Relaxed structures: P-4m2 HgCdTe2(001) [zincblende (100)] on Fm-3m LiH(100)

2 cells of HgCdTe2(001) on 5 of LiH(100), with [110] along [01-3]; the film is strained by −3.2% and −3.2% in the plane and +4.5% along its normal. The learned potential PET-MAD placed the film on the substrate, for up to three pairs of terminations. DFT then relaxed up to 6 Å on each side of the interface, with the rest of the substrate held and the rest of the film rigid, and the same atoms of each slab alone.

The interface (8 Cd, 45 H, 8 Hg, 45 Li and 16 Te atoms), relaxed in r2SCAN+rVV10:
122
Lattice="2.822 5.6441 0 -5.6441 2.822 0 0 0 57.6" pbc="T T F"
H -1.411 1.412 7.26
Li -2.823 2.821 7.323
Li -0.001 2.821 7.323
H -4.233 4.234 7.26
H -1.411 4.234 7.26
H 1.411 4.234 7.26
Li -2.823 5.643 7.323
Li -0.001 5.643 7.323
Li 2.821 5.643 7.323
H -1.411 7.056 7.26
Li -1.413 1.412 9.243
H -5.643 2.823 9.247
H -2.821 2.823 9.247
H 0.001 2.823 9.247
Li -4.235 4.234 9.243
Li -1.413 4.234 9.243
Li 1.409 4.234 9.243
H -2.821 5.645 9.247
H 0.001 5.645 9.247
Li -1.413 7.056 9.243
Li 0 0 11.225
H -1.411 1.411 11.225
Li -2.822 2.822 11.225
Li 0 2.822 11.225
H -4.233 4.233 11.225
H -1.411 4.233 11.225
H 1.411 4.233 11.225
Li -2.822 5.644 11.225
Li 0 5.644 11.225
H -1.411 7.055 11.225
H 0 0 13.221
Li -1.411 1.411 13.221
H -2.822 2.822 13.221
H 0 2.822 13.221
Li -4.233 4.233 13.221
Li -1.411 4.233 13.221
Li 1.411 4.233 13.221
H -2.822 5.644 13.221
H 0 5.644 13.221
Li -1.411 7.055 13.221
Li 0 0 15.216
H -1.411 1.411 15.216
Li -2.822 2.822 15.216
Li 0 2.822 15.216
H -4.233 4.233 15.216
H -1.411 4.233 15.216
H 1.411 4.233 15.216
Li -2.822 5.644 15.216
Li 0 5.644 15.216
H -1.411 7.055 15.216
H 0 0 17.212
Li -1.411 1.411 17.212
H -2.822 2.822 17.212
H 0 2.822 17.212
Li -4.233 4.233 17.212
Li -1.411 4.233 17.212
Li 1.411 4.233 17.212
H -2.822 5.644 17.212
H 0 5.644 17.212
Li -1.411 7.055 17.212
Li 0 0 19.205
H -1.412 1.413 19.192
Li -2.828 2.819 19.194
Li 0.008 2.819 19.195
H -4.233 4.235 19.196
H -1.412 4.233 19.194
H 1.41 4.231 19.195
Li -2.831 5.647 19.195
Li 0.004 5.647 19.195
H -1.411 7.053 19.193
Li -1.412 4.233 21.127
Li -1.388 1.419 21.18
H -5.643 2.821 21.177
H -2.81 2.846 21.177
H -0.005 2.838 21.198
Li -4.228 4.231 21.207
Li 1.404 4.236 21.207
H -2.818 5.628 21.201
H -0.016 5.62 21.178
Li -1.435 7.046 21.183
H -1.431 1.427 23.062
Li -2.873 2.758 23.112
Li 0.052 5.705 23.12
H -1.391 7.039 23.079
Li 0.027 2.746 23.229
H -4.193 4.218 23.192
H 1.365 4.248 23.18
Li -2.855 5.723 23.236
Li 2.819 5.645 23.265
H -1.414 4.229 23.466
Hg -1.469 4.207 25.551
Te -0.654 1.751 26.274
Te -2.328 6.648 26.277
Cd 1.332 2.786 28.024
Cd -0.079 7.021 27.983
Te -3.593 3.485 29.699
Te 0.606 4.909 29.698
Hg -1.495 4.198 31.398
Hg 2.738 5.609 31.398
Te -0.79 2.082 33.118
Te -2.201 6.315 33.118
Cd 1.327 2.787 34.823
Cd -0.084 7.02 34.823
Te -3.612 3.493 36.528
Te 0.622 4.904 36.528
Hg -1.495 4.198 38.248
Hg 2.738 5.609 38.248
Te -0.79 2.082 39.968
Te -2.201 6.315 39.968
Cd 1.327 2.787 41.673
Cd -0.084 7.02 41.673
Te -3.612 3.493 43.378
Te 0.622 4.904 43.378
Hg -1.495 4.198 45.098
Hg 2.738 5.609 45.098
Te -0.786 2.07 46.812
Te -2.207 6.328 46.813
Cd 1.325 2.792 48.523
Cd -0.087 7.026 48.522
Te -3.238 3.62 50.281
Te 0.241 4.782 50.282
Hg 2.737 5.602 50.417

The strained slab of P-4m2 HgCdTe2(001) [zincblende (100)] alone (8 Cd, 8 Hg and 16 Te atoms), relaxed in r2SCAN+rVV10:
32
Lattice="2.822 5.6441 0 -5.6441 2.822 0 0 0 38.4" pbc="T T F"
Hg -1.503 4.202 7.033
Te -0.676 1.706 7.154
Te -2.335 6.693 7.17
Cd 1.315 2.783 8.923
Cd -0.086 7.018 8.924
Te -3.607 3.495 10.632
Te 0.601 4.897 10.633
Hg -1.506 4.207 12.348
Hg 2.727 5.618 12.348
Te -0.8 2.091 14.068
Te -2.211 6.324 14.068
Cd 1.316 2.796 15.773
Cd -0.095 7.029 15.773
Te -3.622 3.502 17.478
Te 0.611 4.913 17.478
Hg -1.506 4.207 19.198
Hg 2.727 5.618 19.198
Te -0.8 2.091 20.918
Te -2.211 6.324 20.918
Cd 1.316 2.796 22.623
Cd -0.095 7.029 22.623
Te -3.622 3.502 24.328
Te 0.611 4.913 24.328
Hg -1.506 4.207 26.047
Hg 2.727 5.618 26.047
Te -0.796 2.079 27.762
Te -2.218 6.337 27.763
Cd 1.314 2.801 29.473
Cd -0.098 7.035 29.471
Te -3.249 3.629 31.231
Te 0.23 4.791 31.231
Hg 2.726 5.611 31.367
